Relaxed structures: amorphous SiO2/HfO2 with an oxide layer of 75% Ta and 25% C

Each slab has the added oxide between SiO2 below and HfO2 above. Learned potentials melted, quenched and relaxed it. DFT then relaxed only its middle, for up to 12 steps.

A slab (C2Hf24O115Si24Ta6), relaxed in r2SCAN:
171
Lattice="10.5 0 0 0 10.5 0 0 0 30" pbc="T T F"
O 3.533 9.895 5.221
O 1.272 0.677 5.31
O 3.287 2.171 5.277
O 3.229 7.18 5.571
O 9.991 2.781 5.664
Si 2.821 0.724 5.824
O 2.45 4.68 5.788
O 9.232 0.253 6.013
O 5.011 3.895 5.965
Si 0.002 1.269 6.071
O 7.404 2.807 6.12
Si 3.462 3.5 6.184
Si 3.416 8.642 6.252
Si 2.376 6.126 6.482
Si 8.826 3.444 6.592
O 0.836 6.633 6.644
O 8.62 5.064 6.691
Si 6.089 3.212 6.968
O 1.993 8.897 7.048
O 7.237 9.408 7.139
O 4.726 8.61 7.185
Si 8.752 9.887 7.313
O 3.221 0.674 7.43
O 6.768 6.92 7.385
O 9.786 8.64 7.485
O 0.48 1.343 7.631
Si 0.744 7.982 7.574
O 5.498 1.942 7.79
O 3.233 3.182 7.783
Si 7.53 5.58 7.807
Si 6.188 8.374 7.803
O 6.457 4.384 8.02
O 3.021 6.167 7.997
O 9.069 2.975 8.134
Si 3.953 1.817 8.332
O 8.807 0.345 8.632
Si 9.789 1.639 8.691
O 1.2 7.614 9.115
O 8.332 5.943 9.165
O 6.079 8.556 9.386
Si 2.509 6.695 9.473
O 3.774 1.557 9.889
O 10.26 1.795 10.203
O 3.796 7.417 10.165
Si 5.351 7.682 10.548
O 1.993 5.601 10.555
Si 7.831 6.133 10.681
O 6.203 6.295 10.691
Si 4.264 1.514 11.417
O 8.516 7.436 11.37
O 5.711 0.784 11.489
O 1.483 3.228 11.51
O 8.318 4.85 11.5
Si 0.224 2.214 11.671
Si 1.672 4.79 11.916
O 5.558 8.54 11.88
O 4.415 2.99 12.013
O 3.282 0.594 12.331
O 0.726 0.938 12.513
O 9.556 2.884 12.553
O 0.247 5.219 12.62
Si 9.265 4.462 12.758
Si 8.667 8.113 12.827
O 8.019 9.601 12.762
O 2.95 4.899 12.939
Ta 6.187 10.102 12.87
Si 4.307 4.046 13.226
O 10.256 8.135 13.213
Si 2.054 0.738 13.391
O 5.707 4.798 13.412
O 2.772 7.759 13.867
O 7.838 7.347 13.986
O 6.609 1.062 14.121
O 8.394 4.79 14.069
O 4.887 9.517 14.106
O 2.442 2.084 14.276
O 1.756 10.072 14.43
Ta 6.815 5.84 14.609
O 5.268 6.989 14.635
Si 4.167 8.146 14.628
Ta 1.038 8.283 14.57
O 4.271 3.248 14.694
C 3.582 2.167 15.002
O 0.095 3.843 15.396
O 3.953 1.361 15.816
Ta 7.132 1.046 15.947
C 1.13 4.072 15.866
O 1.026 6.875 15.865
O 10.325 9.02 15.941
O 8.925 0.748 16.074
O 3.731 8.473 16.147
O 2.174 4.318 16.31
O 6.837 5.566 16.433
O 6.323 10.05 16.645
O 6.878 2.399 17.194
O 1.054 1.843 17.291
Hf 10.466 0.245 17.367
Ta 0.112 7.606 17.417
O 9.213 6.427 17.6
Hf 4.721 9.183 17.627
O 1.508 9.218 17.655
O 6.201 7.915 18.235
Hf 7.342 5.926 18.404
O 9.437 8.962 18.401
O 9.088 0.927 18.876
O 3.439 3.647 18.859
O 3.729 10.489 18.853
Hf 1.784 2.588 19.027
O 3.613 7.918 18.972
O 0.567 4.137 19.053
O 6.387 0.406 19.167
Hf 7.424 2.22 19.16
O 8.12 4.163 19.152
O 0.914 7.351 19.229
Hf 7.489 9.206 19.314
O 1.22 0.453 19.355
Ta 2.081 9.16 19.539
O 5.732 5.601 19.759
O 7.979 7.266 19.809
O 5.846 2.514 20.347
Hf 4.789 0.536 20.542
Hf 9.79 3.923 20.502
Hf 4.437 4.013 20.456
Hf 4.796 7.312 20.479
Hf 9.835 7.62 20.592
Hf 10.152 0.603 20.676
O 5.864 9.06 20.671
O 0.635 2.353 20.816
O 0.695 9.196 20.92
O 3.414 2.133 20.995
O 8.59 2.202 21.005
O 8.669 9.416 21.015
O 3.519 5.801 21.087
O 9.4 5.754 21.13
O 3.341 9.368 21.07
O 4.621 0.517 22.695
O 9.872 0.507 22.709
O 4.621 4.014 22.695
O 9.874 4.009 22.712
O 4.622 7.516 22.691
O 9.874 7.511 22.712
O 2.094 0.511 22.89
O 7.346 0.52 22.902
O 2.096 4.014 22.893
O 7.348 4.017 22.9
O 2.093 7.514 22.889
O 7.35 7.519 22.901
Hf 3.213 2.263 23.176
Hf 8.464 2.267 23.196
Hf 3.212 5.766 23.176
Hf 8.465 5.767 23.196
Hf 3.212 9.264 23.174
Hf 8.464 9.269 23.194
Hf 0.632 0.509 24.289
Hf 5.873 0.519 24.284
Hf 0.633 4.01 24.291
Hf 5.874 4.018 24.283
Hf 0.632 7.511 24.291
Hf 5.874 7.518 24.28
O 4.581 5.771 24.65
O 4.581 9.268 24.648
O 1.783 2.26 24.708
O 4.583 2.27 24.652
O 7.024 2.27 24.718
O 9.841 2.26 24.664
O 1.78 5.765 24.708
O 7.021 5.769 24.713
O 9.837 5.759 24.669
O 1.781 9.258 24.708
O 7.021 9.27 24.714
O 9.837 9.267 24.668

A slab (C2Hf24O115Si24Ta6), relaxed in r2SCAN:
171
Lattice="10.5 0 0 0 10.5 0 0 0 30" pbc="T T F"
O 6.418 1.572 5.363
O 6.151 4.342 5.389
O 4.098 6.416 5.364
O 1.29 6.825 5.408
O 8.534 3.008 5.536
O 9.166 7.465 5.508
O 7.341 9.453 5.67
O 0.769 2.7 5.935
Si 6.956 3.012 5.932
O 6.619 6.899 5.94
O 4.811 10.078 5.928
O 10.021 4.987 5.998
Si 5.498 5.743 5.996
Si 6.309 0.128 6.122
Si 10.364 6.546 6.138
Si 2.75 7.057 6.103
Si 7.791 7.989 6.223
Si 9.867 3.431 6.343
O 2.774 8.665 6.334
O 2.642 0.963 6.393
Si 3.431 10.082 6.757
Si 2.055 2.389 6.891
O 3.116 3.634 6.911
O 5.06 5.32 7.503
O 2.64 6.227 7.497
O 6.863 2.955 7.565
O 6.517 0.387 7.707
O 10.346 6.828 7.749
O 8.091 8.083 7.83
O 9.66 3.035 7.918
Si 3.524 4.917 7.856
O 1.585 2.335 8.449
O 3.594 10.123 8.363
Si 6.589 1.735 8.593
Si 9.029 7.041 8.669
O 8.13 5.674 8.843
Si 0.302 3.074 9.109
O 3.632 4.435 9.347
O 5.234 2.133 9.354
O 7.746 1.419 9.642
O 0.857 4.528 9.662
O 9.81 7.65 9.915
Si 3.095 10.239 9.917
O 1.62 9.604 10.216
O 3.095 1.301 10.454
O 10.336 2.303 10.458
Si 7.464 5.458 10.504
O 5.781 5.685 10.561
O 9.47 10.231 10.607
Si 4.31 4.956 10.711
Si 4.478 2.104 10.776
O 4.256 9.505 10.807
Si 8.063 0.457 10.894
Si 1.47 4.902 11.157
O 6.886 9.827 11.151
O 7.702 4.059 11.303
O 2.942 5.652 11.318
Si 0.38 9.815 11.284
Si 9.848 7.116 11.428
O 4.483 3.551 11.498
O 8.286 6.548 11.463
O 5.291 1.232 11.844
O 0.355 5.896 11.782
Si 5.409 10.119 11.775
Si 0.546 2.176 11.924
O 1.581 3.46 11.958
O 0.002 8.45 12.14
O 0.897 0.61 12.164
O 8.083 1.438 12.163
Ta 8.069 3.115 13.069
O 10.043 2.566 13.157
O 5.172 9.678 13.298
O 8.229 9.506 13.619
O 6.2 4.358 13.716
O 7.037 7.503 13.729
C 7.637 8.502 13.682
O 9.054 4.508 13.933
C 5.348 5.135 13.883
O 4.496 5.893 14.018
O 7.58 2.304 14.686
Si 4.608 10.118 14.759
O 1.493 2.36 14.878
Ta 0.025 3.664 14.924
O 4.075 1.127 15.047
O 3.425 9.081 15.126
O 1.036 5.175 15.165
O 0.6 8.75 15.732
O 5.856 9.86 15.765
O 3.694 3.762 16.08
O 8.448 8.278 16.058
O 9.783 0.667 16.208
Ta 2.81 2.025 16.246
O 9.444 3.468 16.437
O 5.696 7.235 16.632
Ta 2.282 8.866 16.618
Hf 8.026 1.845 16.654
Hf 2.347 5.088 16.718
O 2.962 6.999 16.78
O 2.256 0.278 16.885
Ta 6.806 8.716 16.926
Ta 9.736 9.474 16.894
O 1.398 3.259 17.25
O 7.751 10.43 17.41
O 6.5 2.653 17.657
O 0.774 8.669 18.152
O 3.63 2.167 18.272
O 3.635 5.141 18.427
O 1.056 5.583 18.365
Hf 4.625 7.05 18.375
O 3.4 8.805 18.364
O 9.059 2.088 18.494
O 8.88 8.568 18.544
Hf 10.299 3.675 18.563
O 9.06 5.358 18.592
Hf 5.12 3.616 18.769
O 6.207 8.409 18.804
O 6.061 5.566 18.958
Hf 10.216 7.064 19.067
O 1.301 0.311 19.764
O 6.535 0.315 20.018
Hf 2.588 1.773 20.016
O 1.291 3.497 19.957
Hf 2.299 9.131 20.036
Hf 7.806 1.793 20.078
Hf 7.694 5.172 20.088
Hf 2.393 5.339 20.095
Hf 7.649 9.211 20.11
O 6.531 3.418 20.219
O 3.8 6.983 20.376
O 1.181 7.182 20.382
O 3.822 3.651 20.52
O 9.082 3.655 20.519
O 8.736 7.054 20.542
O 3.675 0.088 20.582
O 9.016 0.116 20.57
O 2.588 1.862 22.172
O 7.838 1.861 22.175
O 2.588 5.364 22.172
O 7.838 5.362 22.174
O 2.588 8.861 22.172
O 7.838 8.86 22.174
O 5.117 1.861 22.37
O 10.365 1.859 22.374
O 5.117 5.36 22.369
O 10.365 5.358 22.372
O 5.116 8.861 22.368
O 10.366 8.859 22.371
Hf 4.005 0.112 22.656
Hf 9.255 0.107 22.659
Hf 4.005 3.611 22.655
Hf 9.253 3.608 22.66
Hf 4.004 7.111 22.654
Hf 9.253 7.108 22.659
Hf 1.341 1.858 23.759
Hf 6.59 1.859 23.759
Hf 1.341 5.358 23.759
Hf 6.59 5.36 23.759
Hf 1.342 8.857 23.758
Hf 6.589 8.86 23.758
O 2.638 0.11 24.128
O 7.887 0.109 24.132
O 2.636 3.61 24.127
O 7.886 3.611 24.133
O 2.638 7.111 24.13
O 7.887 7.111 24.134
O 0.196 0.107 24.184
O 5.445 0.111 24.181
O 0.196 3.608 24.187
O 5.445 3.612 24.183
O 0.197 7.108 24.184
O 5.446 7.111 24.181

A slab (C2Hf24O115Si24Ta6), relaxed in r2SCAN:
171
Lattice="10.5 0 0 0 10.5 0 0 0 30" pbc="T T F"
O 2.559 4.74 5.32
O 4.433 6.752 5.334
O 5.259 4.156 5.389
O 10.474 4.151 5.657
Si 4.066 5.213 5.768
O 2.59 8.597 5.766
O 5.133 9.379 5.83
O 5.955 1.586 5.874
O 10.284 9.016 6.045
O 7.864 3.404 6.067
Si 4.122 8.143 6.173
Si 6.244 3.152 6.254
Si 1.242 4.993 6.271
O 0.971 6.608 6.303
O 7.634 10.082 6.331
Si 6.064 0.06 6.488
Si 1.165 8.214 6.474
Si 9.262 3.897 6.732
Si 8.955 9.348 6.97
O 3.843 5.244 7.367
O 9.126 5.378 7.374
O 8.441 7.936 7.544
O 5.896 3.523 7.8
O 1.379 4.453 7.823
O 4.256 7.725 7.771
O 9.848 2.943 7.946
O 5.434 0.229 7.988
O 1.408 8.662 8.007
O 6.817 6.023 8.147
Si 8.358 6.497 8.224
O 9.446 10.3 8.184
Si 3.867 6.323 8.56
Si 0.545 3.571 8.92
Si 6.134 4.733 8.861
O 2.448 6.5 9.233
O 7.314 1.325 9.267
Si 5.696 0.957 9.385
Si 8.725 0.501 9.511
Si 1.61 7.852 9.469
O 1.737 2.672 9.613
O 4.853 5.492 9.566
O 4.452 2.014 9.672
O 8.695 6.65 9.744
O 7.168 4.262 10.037
O 10.462 4.591 10.031
O 9.708 1.534 10.364
O 2.522 8.801 10.358
Si 3.01 2.136 10.489
O 0.455 7.223 10.476
O 8.415 9.783 10.543
Si 9.88 6.001 10.582
O 5.586 10.371 10.555
O 2.587 0.693 11.094
Si 7.672 4.389 11.581
Si 2.722 9.698 11.663
O 3.277 3.018 11.835
O 8.98 5.446 11.863
Si 9.455 1.929 11.951
O 8.17 2.915 12.026
Si 8.351 9.683 12.17
Si 5.434 10.341 12.161
O 4.136 9.399 12.404
O 6.417 4.828 12.464
O 8.972 8.281 12.627
O 9.143 0.527 12.715
O 5.096 1.314 12.712
O 0.152 2.758 12.704
O 6.82 9.76 12.732
O 1.591 9.344 12.752
Si 3.961 2.374 13.194
O 2.779 1.619 14.079
O 4.662 3.509 14.055
O 2.022 5.087 14.128
Ta 0.555 3.976 14.162
Hf 9.024 7.137 14.23
Ta 5.812 5.098 14.27
Si 1.434 8.807 14.258
O 0.65 7.399 14.351
O 4.337 6.161 14.505
O 7.213 6.349 14.454
O 9.69 5.072 14.553
O 2.781 8.364 15.074
O 0.823 10.089 15.096
O 5.367 0.021 15.264
O 8.834 8.669 15.397
Ta 2.606 6.485 15.468
O 0.948 2.932 15.648
C 5.696 9.484 15.677
Ta 1.871 1.251 15.761
O 6.503 4.078 15.817
O 6.004 8.443 16.076
Ta 9.773 9.73 16.685
O 1.365 5.906 16.764
O 3.28 1.249 16.871
C 7.21 4.261 16.892
O 8.102 0.256 16.98
O 3.847 6.49 16.983
O 0.443 0.867 17.068
O 0.207 8.203 17.199
O 7.405 5.475 17.298
O 7.675 3.281 17.502
Hf 7.315 1.202 18.512
O 5.527 0.043 18.562
Hf 0.651 6.678 18.563
O 2.348 7.905 18.738
O 9.72 9.901 18.662
O 5.569 2.514 18.772
Ta 3.962 6.755 18.844
O 5.673 7.845 18.757
O 2.062 2.52 18.869
O 9.095 7.233 18.943
O 2.197 10.48 18.91
Hf 3.86 1.225 18.952
O 9.2 2.055 19.021
Hf 7.231 6.49 19.083
Hf 0.476 1.021 19.2
O 2.599 5.468 19.347
O 5.276 5.391 19.355
O 0.122 4.796 19.587
O 7.564 10.22 20.024
O 7.602 4.87 20.168
Hf 5.739 9.306 20.218
Hf 9.155 3.561 20.299
Hf 5.777 3.686 20.336
Hf 1.977 3.834 20.279
Hf 9.239 8.877 20.288
Hf 2.217 9.134 20.399
O 3.997 10.325 20.534
O 0.535 7.641 20.604
O 7.356 2.444 20.738
O 3.878 2.829 20.693
O 3.951 7.739 20.695
O 0.415 10.143 20.743
O 0.427 2.509 20.808
O 7.365 7.786 20.751
O 2.18 0.735 22.363
O 5.679 0.735 22.363
O 9.182 0.735 22.363
O 2.179 5.986 22.361
O 5.68 5.986 22.361
O 9.181 5.986 22.36
O 2.18 3.26 22.555
O 5.68 3.261 22.557
O 9.178 3.261 22.555
O 2.179 8.512 22.553
O 5.68 8.512 22.556
O 9.179 8.512 22.555
Hf 0.428 2.146 22.845
Hf 3.929 2.146 22.846
Hf 7.429 2.146 22.846
Hf 0.429 7.396 22.843
Hf 3.929 7.397 22.843
Hf 7.429 7.397 22.844
Hf 2.18 4.732 23.944
Hf 5.68 4.733 23.945
Hf 9.18 4.733 23.944
Hf 2.18 9.982 23.945
Hf 5.681 9.982 23.946
Hf 9.181 9.982 23.946
O 0.43 0.777 24.32
O 3.929 0.776 24.321
O 7.429 0.775 24.32
O 0.428 6.027 24.318
O 3.929 6.026 24.318
O 7.431 6.026 24.317
O 0.429 3.585 24.367
O 3.93 3.585 24.37
O 7.429 3.584 24.373
O 0.43 8.834 24.369
O 3.929 8.834 24.37
O 7.43 8.834 24.372

A slab (C2Hf24O115Si24Ta6), relaxed in r2SCAN:
171
Lattice="10.5 0 0 0 10.5 0 0 0 30" pbc="T T F"
O 8.712 0.802 5.297
O 0.924 1.578 5.411
O 3.571 0.845 5.464
O 9.361 3.34 5.539
O 3.072 6.178 5.452
O 2.744 3.464 5.552
O 8.337 8.736 5.738
O 6.132 10.405 5.695
Si 9.87 1.815 5.876
O 0.664 5.128 5.86
O 8.807 6.131 5.948
O 4.128 8.732 5.922
Si 2.43 1.911 5.981
Si 7.721 10.218 6.04
Si 2.249 4.91 6.101
Si 4.583 10.281 6.222
Si 9.651 4.77 6.282
Si 3.612 7.319 6.509
Si 8.448 7.494 6.778
O 4.711 6.505 7.387
O 9.931 1.533 7.48
O 7.008 7.413 7.472
O 2.352 7.602 7.518
O 2.51 1.845 7.608
O 2.392 4.998 7.726
O 7.852 10.403 7.653
O 4.439 0.126 7.824
O 9.295 4.494 7.855
O 7.606 2.42 8.149
O 9.434 7.773 8.056
O 6.715 4.896 8.237
Si 6.062 6.389 8.247
Si 8.604 1.15 8.334
Si 3.667 1.329 8.626
Si 7.96 3.932 8.607
Si 2.115 6.365 8.557
O 4.771 2.489 9.002
O 0.613 6.243 9.119
Si 9.897 7.202 9.523
O 5.744 6.931 9.72
O 9.014 0.79 9.852
O 3.014 6.372 9.877
O 3.084 0.782 10.009
O 8.346 3.71 10.126
O 8.733 6.427 10.377
Si 4.852 3.245 10.481
O 10.478 8.249 10.614
O 5.825 4.546 10.654
O 3.382 3.908 10.861
O 0.791 1.448 11.083
Si 5.661 6.117 11.106
Si 3.087 5.484 11.218
Si 2.201 0.681 11.342
Si 9.74 1.002 11.281
O 5.412 2.169 11.55
Si 8.914 3.665 11.598
O 10.418 4.23 11.591
O 1.855 9.633 11.608
Si 8.242 6.304 11.949
O 4.325 6.166 11.988
Si 0.413 9.003 11.978
O 8.927 2.136 12.119
O 6.739 6.815 12.052
O 1.864 5.685 12.223
O 9.769 10.158 12.181
O 8.121 4.749 12.479
O 3.059 1.2 12.628
Si 0.888 4.558 12.823
O 9.132 7.148 12.94
Hf 5.151 1.26 13.247
O 1.635 3.201 13.157
O 5.634 9.647 13.19
O 0.687 8.359 13.459
Si 2.49 2.248 14.146
O 0.157 5.249 14.111
O 6.848 1.688 14.3
O 4.082 2.428 14.422
C 5.666 9.365 14.442
Ta 10.272 7.069 14.515
O 1.71 0.85 14.678
O 6.114 8.331 14.984
O 5.159 10.373 15.184
O 1.954 3.146 15.561
O 8.802 7.431 15.638
O 9.416 1.818 15.837
Ta 7.561 1.275 15.941
O 1.111 7.205 15.93
O 7.912 10.002 16.02
Ta 0.521 0.866 16.118
O 7.582 3.766 16.305
C 8.592 4.35 16.489
O 9.589 4.946 16.605
O 3.033 5.516 16.825
Ta 7.37 8.103 16.823
O 3.263 8.987 16.802
O 0.22 9.711 16.841
Ta 2.678 3.642 17.213
Ta 2.449 7.368 17.239
Hf 4.633 10.441 17.225
O 3.959 2.231 17.31
O 6.464 6.531 17.255
O 6.352 1.424 17.402
O 1.273 1.666 17.565
O 6.02 9.174 17.652
O 8.585 8.133 18.411
O 1.504 3.827 18.677
O 3.806 7.124 18.727
Hf 5.392 5.818 18.846
O 1.382 7.821 18.779
O 9.281 0.564 18.874
O 9.34 3.512 18.892
O 4.02 4.152 18.875
Hf 10.371 9.306 18.86
O 4.351 0.507 19.117
Hf 5.291 2.455 19.083
O 6.553 4.139 19.11
Hf 0.194 2.147 19.347
O 1.278 0.019 19.6
O 6.442 6.64 20.175
O 6.867 1.981 20.285
Hf 8.175 3.898 20.363
Hf 8.035 0.421 20.537
Hf 2.935 0.555 20.544
Hf 2.642 4.126 20.519
Hf 2.803 7.284 20.509
Hf 8.06 7.607 20.491
O 6.985 9.318 20.61
O 1.641 2.315 20.736
O 1.565 5.753 20.699
O 9.602 9.14 20.823
O 4.176 2.35 20.877
O 4.115 5.726 20.929
O 8.985 5.725 20.882
O 9.387 2.182 21.026
O 3.552 9.175 20.981
O 2.937 0.482 22.617
O 8.189 0.476 22.615
O 2.937 3.969 22.608
O 8.192 3.988 22.607
O 2.943 7.459 22.614
O 8.195 7.487 22.606
O 0.215 0.478 22.822
O 5.461 0.479 22.811
O 0.214 3.981 22.809
O 5.466 3.978 22.795
O 0.222 7.481 22.806
O 5.468 7.475 22.797
Hf 4.345 2.23 23.097
Hf 9.603 2.231 23.1
Hf 4.346 5.725 23.091
Hf 9.602 5.733 23.093
Hf 4.354 9.224 23.095
Hf 9.602 9.228 23.105
Hf 1.687 0.476 24.205
Hf 6.933 0.48 24.196
Hf 1.686 3.977 24.196
Hf 6.93 3.983 24.188
Hf 1.685 7.473 24.198
Hf 6.936 7.478 24.188
O 0.535 2.231 24.63
O 2.976 2.229 24.574
O 5.783 2.236 24.621
O 8.222 2.237 24.562
O 0.533 5.731 24.626
O 2.976 5.716 24.568
O 5.781 5.729 24.617
O 8.223 5.737 24.558
O 0.537 9.223 24.635
O 2.978 9.22 24.562
O 5.787 9.226 24.619
O 8.226 9.229 24.571

A slab (C2Hf24O115Si24Ta6), relaxed in r2SCAN:
171
Lattice="10.5 0 0 0 10.5 0 0 0 30" pbc="T T F"
O 4.519 5.859 5.26
O 6.736 7.377 5.399
O 4.384 8.617 5.362
O 4.951 3.143 5.595
O 8.844 5.83 5.737
O 5.227 0.574 5.797
Si 5.155 7.275 5.783
O 8.979 3.137 5.936
O 2.621 10.382 6.049
O 0.638 4.596 6.194
Si 4.517 4.554 6.251
Si 8.043 7.101 6.334
Si 4.161 9.939 6.268
O 8.569 0.456 6.442
O 9.036 8.365 6.396
O 1.422 2.11 6.504
Si 9.541 4.578 6.453
Si 5.426 1.963 6.612
O 3.075 4.313 6.944
Si 8.461 1.982 6.958
Si 1.598 0.597 7.085
Si 1.624 3.633 7.058
O 6.899 2.22 7.177
Si 9.264 9.726 7.232
O 0.322 10.137 7.277
O 5.689 4.797 7.358
O 5.017 7.252 7.409
O 7.51 6.721 7.831
O 4.37 9.854 7.908
O 4.508 1.939 7.965
O 9.303 4.631 8.086
Si 6.006 6.187 8.13
O 9.339 2.092 8.339
O 2.257 0.732 8.563
O 1.1 3.578 8.611
Si 3.866 0.668 8.749
O 8.564 9.489 8.7
Si 10.008 3.449 8.971
O 5.741 6.048 9.664
Si 8.901 9.125 10.218
O 4.159 0.806 10.344
O 9.65 7.694 10.382
O 9.808 3.411 10.587
O 9.84 10.285 10.798
O 7.46 9.074 10.933
O 3.534 5.807 11.05
O 0.844 5.842 11.144
Si 5.073 6.264 11.084
O 1.772 0.581 11.315
Si 9.936 6.587 11.521
O 5.219 7.81 11.54
O 8.642 5.593 11.632
Si 3.261 0.999 11.696
Si 0.321 0.306 11.96
O 6.011 5.335 12.028
Si 2.228 6.027 11.969
Si 6.574 8.492 12.128
Si 9.541 3.095 12.189
O 3.221 2.517 12.326
O 10.229 1.675 12.541
O 7.964 2.975 12.55
Si 7.426 5.812 12.694
O 2.237 7.439 12.72
O 3.838 0.06 12.887
O 10.103 7.2 13.002
O 7.362 7.384 12.989
O 2.339 4.851 13.136
O 0.48 9.731 13.129
O 5.829 1.655 13.166
O 6.292 9.625 13.185
O 10.22 4.074 13.323
Si 3.291 3.566 13.545
Si 5.257 0.235 13.642
Ta 6.586 3.239 13.907
O 4.783 3.956 13.96
Ta 0.958 8.1 14.043
O 7.435 5.006 14.083
O 2.517 9.115 14.8
O 2.454 3.243 14.934
Hf 0.766 4.577 14.901
O 1.187 6.454 15.097
O 5.23 0.129 15.257
O 10.11 8.783 15.467
O 6.85 2.601 15.604
O 9.332 5.426 15.888
O 1.131 0.792 15.971
O 8.524 0.633 16.088
C 8.416 6.122 16.073
O 7.522 6.801 16.329
Ta 2.764 10.015 16.37
Ta 10.132 10.282 16.523
Hf 6.591 0.786 16.6
O 0.707 3.684 16.768
O 3.656 1.141 16.932
O 4.351 4.006 17.041
Hf 2.593 2.829 17.064
O 3.966 8.752 17.189
O 1.331 9.245 17.372
O 7.01 9.527 17.539
C 4.805 4.821 17.886
O 4.166 5.825 18.325
O 6.343 1.724 18.444
O 5.996 4.625 18.415
O 1.574 1.717 18.528
O 9.66 10.01 18.453
O 9.111 4.676 18.668
O 9.195 2.143 18.767
O 2.3 4.08 18.775
O 9.126 7.544 18.801
Hf 0.331 3.486 18.909
O 5.943 7.415 18.851
O 2.229 7.226 18.985
Ta 4.016 8.24 18.993
Hf 7.589 3.368 19.099
Ta 7.495 8.572 19.051
Hf 0.704 8.653 19.274
O 2.682 9.607 19.579
O 5.186 9.644 19.659
Hf 9.341 0.769 20.249
Hf 2.506 5.561 20.21
Hf 2.151 0.936 20.283
Hf 5.817 0.862 20.282
Hf 5.732 5.863 20.345
Hf 9.238 6.039 20.283
O 7.666 10.053 20.277
O 0.51 4.91 20.37
O 7.465 4.766 20.559
O 0.49 10.147 20.611
O 4.019 1.689 20.651
O 4.207 4.663 20.707
O 4.083 7.242 20.74
O 7.518 2.102 20.756
O 0.454 2.194 20.754
O 7.515 7.337 20.774
O 0.293 7.405 20.788
O 2.265 0.906 22.428
O 5.758 0.904 22.429
O 9.252 0.904 22.43
O 2.262 6.162 22.403
O 5.755 6.158 22.407
O 9.254 6.159 22.404
O 2.262 3.433 22.613
O 5.757 3.431 22.623
O 9.258 3.43 22.619
O 2.264 8.689 22.601
O 5.767 8.687 22.604
O 9.262 8.688 22.602
Hf 0.51 2.318 22.911
Hf 4.009 2.315 22.915
Hf 7.507 2.317 22.916
Hf 0.513 7.573 22.881
Hf 4.014 7.57 22.883
Hf 7.512 7.569 22.886
Hf 2.261 4.911 23.992
Hf 5.758 4.911 23.999
Hf 9.259 4.91 23.994
Hf 2.265 10.149 24.005
Hf 5.765 10.149 24.008
Hf 9.262 10.148 24.007
O 0.511 0.944 24.38
O 4.011 0.943 24.39
O 7.507 0.945 24.391
O 0.512 3.763 24.428
O 4.006 3.76 24.436
O 7.51 3.763 24.434
O 0.509 6.203 24.353
O 4.007 6.202 24.36
O 7.507 6.203 24.362
O 0.514 9 24.419
O 4.015 8.999 24.419
O 7.516 9 24.425
